Relaxed structures from a DFT study of Sn on Al's site in In3AlAs4 (P-43m)

They can include metastable forms and reference structures, such as a clean host or a free molecule. Learned potentials proposed many of the starting structures, and made any amorphous part.

A periodic cell (Al5As24In18Sn, charge +1), relaxed in r2SCAN+rVV10:
48
Lattice="-5.9727 -5.9727 5.9727 -5.9727 5.9727 5.9727 -5.9727 0 -11.9455" pbc="T T T"
As -7.483 -1.507 -10.423
In -8.984 0.05 -8.922
As -10.517 -1.418 -7.388
As -7.38 1.432 -7.395
Sn -11.94 -5.965 -5.967
In -8.911 -2.936 -5.993
Al -11.937 0.016 -5.963
Al -5.958 0.007 -5.96
In -8.911 2.969 -5.93
As -10.422 -4.447 -4.454
As -13.36 -1.421 -4.543
As -7.385 -1.408 -4.526
As -10.5 1.431 -4.536
As -4.543 1.451 -4.544
In -8.945 0.013 -2.974
In -3.022 -0.022 -3.014
In -14.884 0.053 -3.007
In -11.96 -2.935 -2.939
In -11.891 2.97 -2.948
As -16.393 -1.503 -1.511
As -10.496 -1.406 -1.41
As -4.553 -1.421 -1.427
As -13.355 1.437 -1.41
As -7.396 1.446 -1.428
As -10.499 4.557 -1.414
In -8.952 -2.979 0.006
Al -11.925 0.011 0.021
Al -5.981 0.01 -0.007
In -8.953 2.985 0.006
As -13.352 -1.419 1.441
As -7.409 -1.408 1.425
As -10.504 1.442 1.443
As -4.546 1.431 1.425
As -7.405 4.551 1.429
In -11.935 -2.979 3
In -5.943 -2.934 2.952
In -14.883 -0.017 3.026
In -8.955 0.009 2.992
In -11.94 2.987 2.986
In -6.009 2.965 2.961
As -7.482 -4.447 4.465
As -10.521 -1.405 4.543
As -13.361 1.449 4.56
As -7.399 1.429 4.552
In -8.994 2.964 5.941
In -8.996 -2.938 6.007
Al -11.949 0.007 5.98
As -10.52 1.43 7.412

A periodic cell (Al5As24In18Sn, charge -1), relaxed in r2SCAN+rVV10:
48
Lattice="-5.9727 -5.9727 5.9727 -5.9727 5.9727 5.9727 -5.9727 0 -11.9455" pbc="T T T"
As -7.409 1.398 -7.473
In -8.948 -2.917 -6.009
Al -5.893 0.089 -6.024
In -8.953 2.935 -6.022
Sn -11.693 -5.742 -5.723
As -7.325 -1.302 -4.64
As -10.527 1.422 -4.551
As -9.625 -3.677 -3.658
In -6.126 -2.963 -2.984
In -11.973 -2.932 -2.962
In -14.903 -0.073 -2.977
In -8.985 -0.063 -3.015
In -3.049 -0.047 -3.047
In -12.013 2.942 -2.994
In -5.994 2.966 -3.011
As -4.61 -1.436 -1.454
As -7.428 1.408 -1.463
As -10.544 4.51 -1.464
As -10.599 -1.31 -1.352
As -13.417 1.41 -1.401
In -8.944 -2.951 -0.125
Al -5.977 0.023 -0.013
In -8.983 2.956 -0.03
Al -11.964 0.087 0.096
As -10.468 -4.474 1.376
As -13.396 -1.454 1.404
As -7.422 -1.409 1.381
As -4.537 1.418 1.414
As -7.42 4.499 1.411
As -10.544 1.496 1.503
In -6.044 -3.005 2.934
In -14.894 -0.062 3.026
In -3.02 -0.071 2.963
In -8.992 -0.025 2.97
In -6.008 2.935 2.957
As -7.464 -4.583 4.453
As -10.534 -1.459 4.538
As -4.612 -1.454 4.516
As -7.433 1.4 4.53
As -4.538 4.454 4.482
As -13.291 1.342 4.637
In -8.962 -3.026 5.913
In -9.035 2.947 5.923
Al -5.982 0.005 5.964
Al -11.881 -0.042 6.053
As -7.407 -1.456 7.35
As -7.481 4.453 7.385
As -10.488 1.395 7.455

A periodic cell (Al5As24In18Sn, charge -3), relaxed in r2SCAN+rVV10:
48
Lattice="-5.9727 -5.9727 5.9727 -5.9727 5.9727 5.9727 -5.9727 0 -11.9455" pbc="T T T"
As -7.396 1.365 -7.497
As -10.455 4.461 -7.428
In -9.042 -2.944 -5.999
Al -11.938 0.035 -5.978
Al -5.893 0.057 -6.036
In -8.87 2.951 -6.007
As -7.307 -1.335 -4.664
As -10.515 1.454 -4.545
As -9.556 -3.501 -3.562
In -9.026 -0.151 -3.067
In -3.052 0.07 -3.082
In -11.975 -2.921 -2.999
In -14.911 -0.065 -3
In -5.972 2.971 -2.962
In -6.152 -2.995 -2.931
In -11.998 2.962 -2.925
As -4.596 -1.408 -1.484
As -7.447 1.371 -1.484
As -13.435 1.39 -1.375
As -10.495 4.477 -1.379
As -10.622 -1.303 -1.322
In -8.923 -2.982 -0.163
Al -5.972 0.03 -0.024
In -8.931 2.931 0.017
Al -11.965 0.081 0.134
Sn -17.337 0.187 0.515
As -10.519 -4.44 1.344
As -7.425 -1.41 1.365
As -4.542 1.442 1.407
As -7.403 4.529 1.435
As -13.344 -1.452 1.464
As -10.535 1.501 1.531
In -15.369 -0.184 2.59
In -3.021 -0.08 2.936
In -6.12 -3.038 2.96
In -8.994 -0.041 2.979
In -5.981 2.978 2.986
As -7.409 -4.684 4.494
As -4.637 -1.435 4.491
As -13.431 1.226 4.511
As -7.437 1.423 4.529
As -10.527 -1.443 4.584
In -8.918 -3.074 5.851
In -9.013 3.012 5.935
Al -11.93 0.028 6.022
As -7.414 -1.438 7.318
As -10.497 1.438 7.438
As -7.404 4.483 7.398

A periodic cell (Al5As24In18Sn, charge -3, atomic moments summing to 0.9 μB), relaxed in r2SCAN+rVV10:
48
Lattice="-5.9727 -5.9727 5.9727 -5.9727 5.9727 5.9727 -5.9727 0 -11.9455" pbc="T T T"
As -7.412 1.39 -7.475
In -8.963 2.956 -6.059
In -9.146 -3.107 -6.022
Al -5.913 0.08 -6.01
Sn -11.343 -5.405 -5.376
As -7.381 -1.353 -4.709
As -10.528 1.444 -4.548
As -9.445 -3.491 -3.476
In -11.977 -3.097 -3.145
In -6.167 -2.972 -2.985
In -9.009 -0.101 -3.04
In -3.012 -0.004 -3.011
In -12.054 2.967 -3.003
In -5.994 2.977 -3.007
In -14.926 -0.121 -2.942
As -4.606 -1.457 -1.464
As -7.44 1.391 -1.478
As -10.659 -1.355 -1.393
As -13.415 1.395 -1.409
As -10.556 4.499 -1.444
In -8.952 -2.975 -0.164
Al -5.97 0.013 -0.025
In -8.97 2.962 -0.026
Al -11.957 0.077 0.082
As -10.471 -4.476 1.383
As -13.388 -1.458 1.398
As -7.435 -1.422 1.361
As -4.519 1.407 1.403
As -7.407 4.485 1.437
As -10.55 1.501 1.498
In -15.143 -0.084 2.79
In -2.975 -0.112 2.935
In -6.086 -3.019 2.966
In -8.996 -0.027 2.961
In -5.93 2.952 2.989
As -7.375 -4.65 4.535
As -4.621 -1.427 4.501
As -7.449 1.423 4.51
As -10.532 -1.457 4.552
As -13.352 1.256 4.578
As -4.598 4.536 4.581
In -8.921 -3.053 5.875
Al -5.988 0.035 5.953
In -9.011 2.969 5.986
Al -11.901 -0.027 6.056
As -7.415 -1.435 7.333
As -7.381 4.536 7.314
As -10.493 1.392 7.474

A periodic cell (Al5As24In18Sn, charge -2, atomic moments summing to 0.4 μB), relaxed in r2SCAN+rVV10:
48
Lattice="-5.9727 -5.9727 5.9727 -5.9727 5.9727 5.9727 -5.9727 0 -11.9455" pbc="T T T"
As -7.421 1.399 -7.448
In -9.083 -3.092 -6.007
Al -5.913 0.079 -6.005
In -8.988 2.952 -6.037
Sn -11.646 -5.358 -5.639
As -7.377 -1.354 -4.689
As -10.52 1.419 -4.54
As -9.507 -3.643 -3.528
In -11.982 -3.103 -3.102
In -6.135 -2.948 -2.996
In -8.987 -0.095 -3.018
In -3.032 -0.062 -3.034
In -12.023 2.955 -3.016
In -5.99 2.968 -3.02
In -14.904 -0.11 -2.919
As -7.428 1.404 -1.476
As -10.546 4.508 -1.456
As -4.595 -1.457 -1.442
As -10.657 -1.356 -1.405
As -13.39 1.409 -1.405
In -8.971 -2.943 -0.15
Al -5.966 0.03 -0.024
In -8.974 2.959 -0.025
Al -11.943 0.078 0.081
As -10.458 -4.488 1.38
As -13.392 -1.456 1.394
As -7.434 -1.397 1.354
As -4.513 1.401 1.42
As -7.392 4.476 1.437
As -10.542 1.497 1.503
In -6.043 -2.975 2.918
In -2.971 -0.103 2.959
In -8.984 -0.018 2.97
In -5.929 2.942 3.001
In -14.859 -0.079 3.059
As -7.478 -4.531 4.43
As -10.545 -1.44 4.537
As -4.605 -1.448 4.521
As -7.431 1.412 4.523
As -4.602 4.543 4.585
As -13.265 1.349 4.668
In -8.971 -3.007 5.911
Al -5.985 0.017 5.964
In -8.991 2.953 5.979
Al -11.867 -0.037 6.084
As -7.388 4.529 7.332
As -7.41 -1.448 7.355
As -10.462 1.387 7.49

A periodic cell (Al5As24In18Sn, atomic moments summing to 0.6 μB), relaxed in r2SCAN+rVV10:
48
Lattice="-5.9727 -5.9727 5.9727 -5.9727 5.9727 5.9727 -5.9727 0 -11.9455" pbc="T T T"
As -10.392 4.396 -7.514
As -10.525 -1.423 -7.383
As -7.373 1.405 -7.42
Sn -11.925 -5.95 -5.977
In -8.908 -2.929 -5.969
Al -11.937 0.014 -5.967
Al -5.943 0.006 -5.991
In -8.893 2.944 -5.952
As -13.348 -1.422 -4.55
As -4.559 1.464 -4.577
As -7.363 -1.389 -4.536
As -10.507 1.437 -4.538
As -10.38 -4.398 -4.391
As -13.477 4.421 -4.432
In -5.971 -2.976 -2.98
In -14.879 0.009 -2.987
In -8.954 0.008 -2.99
In -3.036 0.015 -3.031
In -11.943 -2.92 -2.923
In -11.925 2.952 -2.937
As -10.509 -1.371 -1.392
As -4.533 -1.428 -1.437
As -13.366 1.42 -1.384
As -7.398 1.444 -1.445
As -10.489 4.541 -1.428
In -8.955 -2.949 0.007
Al -5.971 0.006 -0.041
In -8.953 2.976 0.006
Al -11.936 0.017 0.056
As -7.396 -1.381 1.412
As -4.538 1.407 1.391
As -7.417 4.544 1.439
As -13.369 -1.424 1.454
As -10.504 1.444 1.462
In -5.962 -2.932 2.944
In -5.98 2.941 2.933
In -11.931 -2.972 2.998
In -14.87 0.016 3.047
In -8.946 0.011 3.003
In -3.018 0.017 3.006
As -7.534 -4.401 4.42
As -10.542 -1.381 4.551
As -7.394 1.44 4.553
As -13.349 1.466 4.594
In -9.005 -2.923 5.989
Al -11.961 0.013 6.008
In -9.005 2.946 5.969
As -10.523 1.404 7.441

A periodic cell (Al11As48In36Sn, charge +1), relaxed in r2SCAN+rVV10:
96
Lattice="5.9727 11.9455 5.9727 5.9727 5.9727 -11.9455 -5.9727 11.9455 -5.9727" pbc="T T T"
In 0.03 14.895 -14.892
As 1.432 16.488 -13.364
In 2.947 8.999 -11.916
Al 0.002 11.947 -11.944
In -2.98 14.94 -11.948
In 2.993 14.927 -11.936
Al 0.001 17.919 -11.94
In 2.985 20.903 -11.939
As 4.543 10.527 -10.516
As 1.428 13.373 -10.519
As -1.426 16.492 -10.517
As 4.545 16.494 -10.519
As 1.427 19.346 -10.517
As 4.545 22.465 -10.518
In -0.001 8.968 -8.954
In -2.945 11.979 -9
In 2.982 11.955 -8.954
In 0.011 14.939 -8.966
In 5.961 14.926 -8.965
In 2.987 17.919 -8.962
In 5.967 20.903 -8.96
In 2.985 23.887 -8.96
In 2.947 6.005 -8.919
In 5.942 9 -8.918
As 4.542 7.404 -7.39
As 1.43 10.519 -7.4
As 7.406 10.531 -7.385
As -1.416 13.377 -7.405
As 4.543 13.373 -7.398
As 1.434 16.489 -7.404
As 7.39 16.488 -7.405
As 4.545 19.346 -7.402
As 1.427 22.464 -7.402
As 7.389 22.473 -7.411
As 4.534 25.309 -7.391
Al 0.002 5.974 -5.972
In 2.981 8.965 -5.963
Sn -5.972 11.943 -5.973
Al 0.007 11.946 -5.973
Al 5.963 11.946 -5.965
In 2.986 14.932 -5.974
In 8.918 14.893 -6.003
In -2.944 14.973 -6.005
Al 0.009 17.919 -5.984
Al 5.967 17.918 -5.974
In 2.987 20.906 -5.982
In -2.946 8.922 -5.943
As 1.44 19.338 -4.558
As 4.555 22.454 -4.558
As 1.427 7.4 -4.546
As -1.417 10.516 -4.543
As 4.542 10.516 -4.541
As 1.429 13.374 -4.546
As 7.388 13.365 -4.532
As -4.462 13.462 -4.463
As 10.431 16.407 -4.459
As -1.411 16.504 -4.54
As 4.545 16.491 -4.547
As 7.391 19.349 -4.543
In 0.031 3.027 -3.026
In -2.979 5.972 -2.981
In 2.993 5.982 -2.993
In 0.01 8.955 -2.982
In 5.972 8.96 -2.987
In 2.985 11.946 -2.988
In 0.007 14.931 -2.989
In 5.964 14.934 -2.987
In 2.987 17.914 -2.989
In -0.03 20.867 -3.028
In -2.948 11.918 -2.95
As 1.516 22.38 -1.516
As 1.431 4.555 -1.431
As -1.426 7.403 -1.428
As 4.548 7.401 -1.431
As 1.428 10.52 -1.429
As -1.419 13.384 -1.419
As 4.544 13.373 -1.429
As 1.429 16.491 -1.428
As 7.389 16.481 -1.419
As -1.43 19.338 -1.431
As 4.555 19.337 -1.439
Al 0 5.977 -0.001
In 2.981 8.952 -0.012
Al 0 11.942 -0.001
Al 5.973 11.945 -0.007
In 2.987 14.929 -0.006
Al 0.002 17.912 0.001
As 1.426 7.402 1.426
As 4.541 10.515 1.416
As 1.418 13.382 1.418
As 7.403 13.377 1.418
As 4.535 16.5 1.415
As 1.431 19.34 1.431
In 2.949 11.916 2.948
In 2.98 5.969 2.979
As 4.462 13.461 4.462

A periodic cell (Al5As24In18Sn, charge +1), relaxed in HSE06:
48
Lattice="-5.9727 -5.9727 5.9727 -5.9727 5.9727 5.9727 -5.9727 0 -11.9455" pbc="T T T"
As -7.483 -1.507 -10.423
In -8.984 0.05 -8.922
As -10.517 -1.418 -7.388
As -7.38 1.432 -7.395
Sn -11.94 -5.965 -5.967
In -8.911 -2.936 -5.993
Al -11.937 0.016 -5.963
Al -5.958 0.007 -5.96
In -8.911 2.969 -5.93
As -10.422 -4.447 -4.454
As -13.36 -1.421 -4.543
As -7.385 -1.408 -4.526
As -10.5 1.431 -4.536
As -4.543 1.451 -4.544
In -8.945 0.013 -2.974
In -3.022 -0.022 -3.014
In -14.884 0.053 -3.007
In -11.96 -2.935 -2.939
In -11.891 2.97 -2.948
As -16.393 -1.503 -1.511
As -10.496 -1.406 -1.41
As -4.553 -1.421 -1.427
As -13.355 1.437 -1.41
As -7.396 1.446 -1.428
As -10.499 4.557 -1.414
In -8.952 -2.979 0.006
Al -11.925 0.011 0.021
Al -5.981 0.01 -0.007
In -8.953 2.985 0.006
As -13.352 -1.419 1.441
As -7.409 -1.408 1.425
As -10.504 1.442 1.443
As -4.546 1.431 1.425
As -7.405 4.551 1.429
In -11.935 -2.979 3
In -5.943 -2.934 2.952
In -14.883 -0.017 3.026
In -8.955 0.009 2.992
In -11.94 2.987 2.986
In -6.009 2.965 2.961
As -7.482 -4.447 4.465
As -10.521 -1.405 4.543
As -13.361 1.449 4.56
As -7.399 1.429 4.552
In -8.994 2.964 5.941
In -8.996 -2.938 6.007
Al -11.949 0.007 5.98
As -10.52 1.43 7.412

A periodic cell (Al5As24In18Sn, net moment 1 μB), relaxed in HSE06:
48
Lattice="-5.9727 -5.9727 5.9727 -5.9727 5.9727 5.9727 -5.9727 0 -11.9455" pbc="T T T"
As -10.392 4.396 -7.514
As -10.525 -1.423 -7.383
As -7.373 1.405 -7.42
Sn -11.925 -5.95 -5.977
In -8.908 -2.929 -5.969
Al -11.937 0.014 -5.967
Al -5.943 0.006 -5.991
In -8.893 2.944 -5.952
As -13.348 -1.422 -4.55
As -4.559 1.464 -4.577
As -7.363 -1.389 -4.536
As -10.507 1.437 -4.538
As -10.38 -4.398 -4.391
As -13.477 4.421 -4.432
In -5.971 -2.976 -2.98
In -14.879 0.009 -2.987
In -8.954 0.008 -2.99
In -3.036 0.015 -3.031
In -11.943 -2.92 -2.923
In -11.925 2.952 -2.937
As -10.509 -1.371 -1.392
As -4.533 -1.428 -1.437
As -13.366 1.42 -1.384
As -7.398 1.444 -1.445
As -10.489 4.541 -1.428
In -8.955 -2.949 0.007
Al -5.971 0.006 -0.041
In -8.953 2.976 0.006
Al -11.936 0.017 0.056
As -7.396 -1.381 1.412
As -4.538 1.407 1.391
As -7.417 4.544 1.439
As -13.369 -1.424 1.454
As -10.504 1.444 1.462
In -5.962 -2.932 2.944
In -5.98 2.941 2.933
In -11.931 -2.972 2.998
In -14.87 0.016 3.047
In -8.946 0.011 3.003
In -3.018 0.017 3.006
As -7.534 -4.401 4.42
As -10.542 -1.381 4.551
As -7.394 1.44 4.553
As -13.349 1.466 4.594
In -9.005 -2.923 5.989
Al -11.961 0.013 6.008
In -9.005 2.946 5.969
As -10.523 1.404 7.441

A periodic cell (Al5As24In18Sn, charge -1), relaxed in HSE06:
48
Lattice="-5.9727 -5.9727 5.9727 -5.9727 5.9727 5.9727 -5.9727 0 -11.9455" pbc="T T T"
As -7.416 1.402 -7.47
In -8.947 -2.922 -6.005
Al -5.903 0.083 -6.027
In -8.96 2.942 -6.021
Sn -11.683 -5.731 -5.713
As -7.331 -1.313 -4.641
As -10.524 1.421 -4.55
As -9.633 -3.675 -3.662
In -6.123 -2.96 -2.982
In -11.971 -2.933 -2.961
In -14.908 -0.071 -2.969
In -8.984 -0.07 -3.015
In -3.051 -0.031 -3.049
In -12.008 2.947 -3
In -5.986 2.969 -3.009
As -4.594 -1.442 -1.459
As -7.429 1.411 -1.468
As -10.54 4.508 -1.465
As -10.6 -1.318 -1.359
As -13.409 1.414 -1.405
In -8.943 -2.949 -0.127
Al -5.977 0.015 -0.024
In -8.984 2.956 -0.026
Al -11.962 0.08 0.092
As -10.473 -4.471 1.363
As -13.397 -1.456 1.411
As -7.418 -1.412 1.386
As -4.531 1.408 1.4
As -7.427 4.498 1.424
As -10.547 1.497 1.506
In -6.038 -3.006 2.944
In -14.9 -0.053 3.021
In -3.014 -0.069 2.956
In -8.988 -0.021 2.972
In -5.997 2.929 2.95
As -7.456 -4.593 4.458
As -10.528 -1.453 4.543
As -4.603 -1.45 4.518
As -7.435 1.411 4.532
As -4.555 4.458 4.485
As -13.303 1.344 4.627
In -8.954 -3.027 5.913
In -9.039 2.942 5.94
Al -11.897 -0.041 6.049
Al -5.984 0.005 5.963
As -7.409 -1.453 7.356
As -7.475 4.457 7.373
As -10.499 1.383 7.462

A periodic cell (Al5As24In18Sn, charge -3), relaxed in HSE06:
48
Lattice="-5.9727 -5.9727 5.9727 -5.9727 5.9727 5.9727 -5.9727 0 -11.9455" pbc="T T T"
As -7.377 1.38 -7.513
As -10.46 4.413 -7.451
In -9.003 -2.9 -5.964
Al -11.938 0.024 -5.965
Al -5.917 0.053 -6.028
In -8.869 2.938 -6.01
As -7.309 -1.34 -4.611
As -10.508 1.457 -4.534
As -9.564 -3.663 -3.594
In -3.05 0.084 -3.066
In -11.93 -2.912 -3.013
In -14.922 -0.054 -2.968
In -8.99 -0.091 -3.027
In -6.122 -3.003 -2.897
In -11.997 2.944 -2.909
As -4.561 -1.411 -1.474
As -7.424 1.416 -1.472
As -10.507 4.481 -1.376
As -10.576 -1.328 -1.341
As -13.444 1.396 -1.348
In -8.885 -2.986 -0.13
Al -5.962 0.03 -0.037
In -8.933 2.959 0.029
Al -11.949 0.059 0.109
Sn -17.435 0.101 0.452
As -10.511 -4.448 1.341
As -7.418 -1.375 1.374
As -4.522 1.44 1.387
As -7.409 4.55 1.448
As -13.329 -1.466 1.452
As -10.538 1.508 1.52
In -15.484 -0.329 2.451
In -3.007 -0.061 2.936
In -11.912 -2.985 3.008
In -6.101 -2.996 2.953
In -8.989 -0.01 2.981
In -5.982 2.955 2.952
As -7.452 -4.59 4.459
As -4.613 -1.426 4.502
As -13.455 1.246 4.497
As -7.426 1.429 4.535
As -10.543 -1.389 4.584
In -8.941 -3.017 5.848
Al -11.966 0.075 6.014
In -9.022 2.976 5.956
As -7.423 -1.432 7.345
As -7.437 4.43 7.424
As -10.512 1.425 7.464

A periodic cell (Al5As24In18Sn, charge -2, net moment 1 μB), relaxed in HSE06:
48
Lattice="-5.9727 -5.9727 5.9727 -5.9727 5.9727 5.9727 -5.9727 0 -11.9455" pbc="T T T"
As -7.425 1.392 -7.444
In -9.071 -3.089 -6.012
Al -5.92 0.069 -6
In -8.985 2.953 -6.034
Sn -11.664 -5.375 -5.663
As -7.385 -1.361 -4.681
As -10.521 1.421 -4.543
As -9.52 -3.648 -3.544
In -11.986 -3.105 -3.093
In -6.129 -2.946 -2.996
In -8.986 -0.088 -3.017
In -3.035 -0.055 -3.037
In -12.019 2.955 -3.015
In -5.985 2.969 -3.018
In -14.906 -0.108 -2.919
As -7.427 1.409 -1.475
As -10.543 4.505 -1.455
As -4.582 -1.46 -1.444
As -10.647 -1.362 -1.415
As -13.384 1.403 -1.406
In -8.971 -2.938 -0.143
Al -5.965 0.024 -0.029
In -8.974 2.96 -0.022
Al -11.935 0.067 0.076
As -10.462 -4.488 1.376
As -13.391 -1.455 1.4
As -7.431 -1.396 1.361
As -4.513 1.4 1.417
As -7.396 4.478 1.442
As -10.541 1.497 1.504
In -6.035 -2.974 2.921
In -2.972 -0.102 2.956
In -8.982 -0.014 2.974
In -5.926 2.943 2.998
In -14.86 -0.076 3.061
As -7.484 -4.525 4.424
As -10.544 -1.436 4.54
As -4.599 -1.447 4.525
As -7.433 1.424 4.524
As -4.598 4.536 4.582
As -13.277 1.359 4.659
In -8.97 -3.004 5.916
Al -5.989 0.017 5.962
In -8.99 2.957 5.991
Al -11.88 -0.031 6.078
As -7.385 4.527 7.337
As -7.407 -1.45 7.361
As -10.467 1.383 7.49

A periodic cell (Al5As24In18Sn, charge +1), relaxed in DD-RSH-CAM:
48
Lattice="-5.9727 -5.9727 5.9727 -5.9727 5.9727 5.9727 -5.9727 0 -11.9455" pbc="T T T"
As -7.483 -1.507 -10.423
In -8.984 0.05 -8.922
As -10.517 -1.418 -7.388
As -7.38 1.432 -7.395
Sn -11.94 -5.965 -5.967
In -8.911 -2.936 -5.993
Al -11.937 0.016 -5.963
Al -5.958 0.007 -5.96
In -8.911 2.969 -5.93
As -10.422 -4.447 -4.454
As -13.36 -1.421 -4.543
As -7.385 -1.408 -4.526
As -10.5 1.431 -4.536
As -4.543 1.451 -4.544
In -8.945 0.013 -2.974
In -3.022 -0.022 -3.014
In -14.884 0.053 -3.007
In -11.96 -2.935 -2.939
In -11.891 2.97 -2.948
As -16.393 -1.503 -1.511
As -10.496 -1.406 -1.41
As -4.553 -1.421 -1.427
As -13.355 1.437 -1.41
As -7.396 1.446 -1.428
As -10.499 4.557 -1.414
In -8.952 -2.979 0.006
Al -11.925 0.011 0.021
Al -5.981 0.01 -0.007
In -8.953 2.985 0.006
As -13.352 -1.419 1.441
As -7.409 -1.408 1.425
As -10.504 1.442 1.443
As -4.546 1.431 1.425
As -7.405 4.551 1.429
In -11.935 -2.979 3
In -5.943 -2.934 2.952
In -14.883 -0.017 3.026
In -8.955 0.009 2.992
In -11.94 2.987 2.986
In -6.009 2.965 2.961
As -7.482 -4.447 4.465
As -10.521 -1.405 4.543
As -13.361 1.449 4.56
As -7.399 1.429 4.552
In -8.994 2.964 5.941
In -8.996 -2.938 6.007
Al -11.949 0.007 5.98
As -10.52 1.43 7.412

A periodic cell (Al5As24In18Sn, net moment 1 μB), relaxed in DD-RSH-CAM:
48
Lattice="-5.9727 -5.9727 5.9727 -5.9727 5.9727 5.9727 -5.9727 0 -11.9455" pbc="T T T"
As -10.392 4.396 -7.514
As -10.525 -1.423 -7.383
As -7.373 1.405 -7.42
Sn -11.925 -5.95 -5.977
In -8.908 -2.929 -5.969
Al -11.937 0.014 -5.967
Al -5.943 0.006 -5.991
In -8.893 2.944 -5.952
As -13.348 -1.422 -4.55
As -4.559 1.464 -4.577
As -7.363 -1.389 -4.536
As -10.507 1.437 -4.538
As -10.38 -4.398 -4.391
As -13.477 4.421 -4.432
In -5.971 -2.976 -2.98
In -14.879 0.009 -2.987
In -8.954 0.008 -2.99
In -3.036 0.015 -3.031
In -11.943 -2.92 -2.923
In -11.925 2.952 -2.937
As -10.509 -1.371 -1.392
As -4.533 -1.428 -1.437
As -13.366 1.42 -1.384
As -7.398 1.444 -1.445
As -10.489 4.541 -1.428
In -8.955 -2.949 0.007
Al -5.971 0.006 -0.041
In -8.953 2.976 0.006
Al -11.936 0.017 0.056
As -7.396 -1.381 1.412
As -4.538 1.407 1.391
As -7.417 4.544 1.439
As -13.369 -1.424 1.454
As -10.504 1.444 1.462
In -5.962 -2.932 2.944
In -5.98 2.941 2.933
In -11.931 -2.972 2.998
In -14.87 0.016 3.047
In -8.946 0.011 3.003
In -3.018 0.017 3.006
As -7.534 -4.401 4.42
As -10.542 -1.381 4.551
As -7.394 1.44 4.553
As -13.349 1.466 4.594
In -9.005 -2.923 5.989
Al -11.961 0.013 6.008
In -9.005 2.946 5.969
As -10.523 1.404 7.441

A periodic cell (Al5As24In18Sn, charge -1), relaxed in DD-RSH-CAM:
48
Lattice="-5.9727 -5.9727 5.9727 -5.9727 5.9727 5.9727 -5.9727 0 -11.9455" pbc="T T T"
As -7.416 1.397 -7.47
In -8.95 -2.923 -6.009
Al -5.899 0.087 -6.029
In -8.962 2.942 -6.023
Sn -11.663 -5.712 -5.692
As -7.329 -1.309 -4.651
As -10.525 1.419 -4.551
As -9.624 -3.668 -3.653
In -6.135 -2.96 -2.982
In -11.974 -2.935 -2.963
In -14.909 -0.075 -2.967
In -8.985 -0.077 -3.016
In -3.051 -0.031 -3.048
In -12.011 2.947 -3.002
In -5.986 2.968 -3.01
As -4.601 -1.441 -1.459
As -7.428 1.406 -1.467
As -10.546 4.509 -1.463
As -10.609 -1.314 -1.357
As -13.407 1.41 -1.402
In -8.942 -2.948 -0.137
Al -5.976 0.016 -0.024
In -8.985 2.954 -0.027
Al -11.963 0.084 0.096
As -10.471 -4.468 1.358
As -13.395 -1.455 1.405
As -7.416 -1.411 1.381
As -4.533 1.406 1.398
As -7.426 4.5 1.422
As -10.551 1.499 1.509
In -6.042 -3.009 2.944
In -14.902 -0.058 3.02
In -3.014 -0.073 2.954
In -8.988 -0.022 2.971
In -5.997 2.93 2.952
As -7.445 -4.606 4.467
As -10.531 -1.452 4.546
As -4.61 -1.448 4.518
As -7.433 1.409 4.535
As -4.566 4.467 4.495
As -13.3 1.333 4.63
In -8.952 -3.031 5.911
In -9.04 2.944 5.939
Al -5.983 0.007 5.964
Al -11.894 -0.044 6.053
As -7.407 -1.45 7.35
As -7.466 4.466 7.361
As -10.499 1.38 7.462

A periodic cell (Al5As24In18Sn, charge -3), relaxed in DD-RSH-CAM:
48
Lattice="-5.9727 -5.9727 5.9727 -5.9727 5.9727 5.9727 -5.9727 0 -11.9455" pbc="T T T"
As -7.394 1.369 -7.5
As -10.467 4.455 -7.428
In -9.04 -2.931 -6
Al -11.941 0.031 -5.972
Al -5.901 0.056 -6.035
In -8.874 2.955 -6.005
As -7.306 -1.346 -4.661
As -10.517 1.456 -4.544
As -9.557 -3.526 -3.568
In -9.021 -0.15 -3.064
In -3.048 0.084 -3.073
In -11.973 -2.914 -3.005
In -14.914 -0.06 -2.987
In -5.956 2.972 -2.959
In -6.153 -2.995 -2.914
In -11.999 2.967 -2.927
As -4.583 -1.405 -1.482
As -7.445 1.375 -1.487
As -13.43 1.395 -1.362
As -10.499 4.476 -1.371
As -10.615 -1.315 -1.326
In -8.906 -2.984 -0.161
Al -5.97 0.03 -0.031
In -8.928 2.933 0.024
Al -11.957 0.074 0.131
Sn -17.344 0.177 0.508
As -10.513 -4.443 1.334
As -7.419 -1.399 1.368
As -4.536 1.436 1.4
As -7.406 4.541 1.441
As -13.335 -1.454 1.467
As -10.543 1.506 1.535
In -15.385 -0.211 2.573
In -3.015 -0.08 2.931
In -6.12 -3.038 2.958
In -8.992 -0.033 2.98
In -5.983 2.97 2.977
As -7.404 -4.675 4.498
As -4.644 -1.431 4.488
As -13.446 1.215 4.499
As -7.433 1.424 4.536
As -10.53 -1.424 4.591
In -8.923 -3.071 5.841
In -9.015 3.004 5.943
Al -11.944 0.042 6.017
As -7.427 -1.437 7.316
As -10.502 1.427 7.445
As -7.401 4.482 7.387
